Relaxed surfaces of MgN2O6 (Pa-3)

Miller indices refer to the conventional cell with roughly a = 7.5 Å. A slab's termination, or an adsorbate's site, needn't be the most stable one. Unless it was free, the lattice is the bulk crystal's, which may come from another functional.

A (111) slab (12 Mg, 24 N and 72 O atoms), relaxed in PBEsol:
108
Lattice="10.7034 0 0 5.3517 9.2694 0 0 0 27.9364" pbc="T T F"
O 12.174 2.856 7.963
O 7.09 6.568 7.963
O 12.846 9.115 7.963
O 6.404 1.71 8.297
O 3.631 2.869 8.297
O 6.021 4.691 8.297
N 7.024 0.716 8.727
N 2.46 2.829 8.727
N 6.572 5.725 8.727
O 11.3 5.081 9.424
O 9.454 6.212 9.424
N 10.703 6.18 9.433
O 11.356 7.245 9.424
Mg 5.352 3.09 9.517
N 0 0 9.558
O 10.147 1.12 9.558
O 15.363 8.227 9.558
O 6.6 9.191 9.558
Mg 10.851 3.079 9.828
Mg 7.944 7.602 9.828
Mg 13.315 7.858 9.828
O 7.183 0.543 9.972
O 2.231 2.777 9.972
O 8.789 3.354 9.97
O 6.641 5.949 9.972
O 14.108 5.935 9.97
O 9.213 9.25 9.97
N 4.456 0.459 10.973
O 4.832 1.641 10.965
O 6.866 3.364 10.965
N 8.078 3.629 10.973
O 4.357 4.264 10.965
N 3.521 5.181 10.973
O 11.266 3.535 11.818
O 8.132 7.015 11.818
O 12.712 7.989 11.818
O 8.597 4.175 11.97
O 13.492 5.358 11.97
O 10.021 9.006 11.97
O 10.981 1.534 12.575
O 6.541 8.262 12.575
O 14.588 8.743 12.575
N 11.459 2.684 12.706
N 7.299 7.273 12.706
N 13.353 8.581 12.706
O 12.121 2.979 13.724
O 7.223 6.552 13.724
O 12.766 9.008 13.724
O 5.951 1.994 13.793
O 4.103 3.119 13.793
N 5.352 3.09 13.794
O 6.001 4.157 13.793
Mg 0 0 13.968
Mg 5.352 0 13.968
Mg 2.676 4.635 13.968
Mg 8.028 4.635 13.968
O 10.054 5.112 14.143
N 10.703 6.18 14.142
O 11.952 6.151 14.143
O 10.104 7.275 14.143
O 3.289 0.262 14.213
O 8.832 2.717 14.213
O 3.934 6.291 14.213
N 2.702 0.688 15.231
N 8.756 1.996 15.231
N 4.596 6.585 15.231
O 1.467 0.526 15.361
O 9.514 1.007 15.361
O 5.074 7.736 15.361
O 6.034 0.264 15.967
O 2.563 3.911 15.967
O 7.458 5.094 15.967
O 3.343 1.281 16.119
O 7.923 2.255 16.119
O 4.789 5.734 16.119
N 12.534 4.088 16.964
O 11.698 5.005 16.971
N 7.977 5.64 16.964
O 9.189 5.905 16.971
O 11.223 7.628 16.971
N 11.599 8.81 16.964
O 6.842 0.019 17.967
O 1.947 3.334 17.967
O 9.414 3.32 17.964
O 7.266 5.916 17.967
O 13.824 6.492 17.964
O 8.872 8.726 17.964
Mg 2.74 1.411 18.109
Mg 8.111 1.667 18.109
Mg 5.204 6.191 18.109
N 0 0 18.378
O 9.455 0.078 18.378
O 0.692 1.042 18.378
Mg 10.703 6.18 18.42
O 5.908 8.149 18.378
O 4.699 2.024 18.512
N 5.352 3.09 18.504
O 6.601 3.057 18.512
O 4.755 4.188 18.512
N 9.483 3.545 19.209
N 13.595 6.441 19.209
N 9.031 8.554 19.209
O 10.034 4.579 19.64
O 12.424 6.401 19.64
O 9.652 7.559 19.64
O 3.209 0.155 19.973
O 8.965 2.701 19.973
O 3.881 6.413 19.973
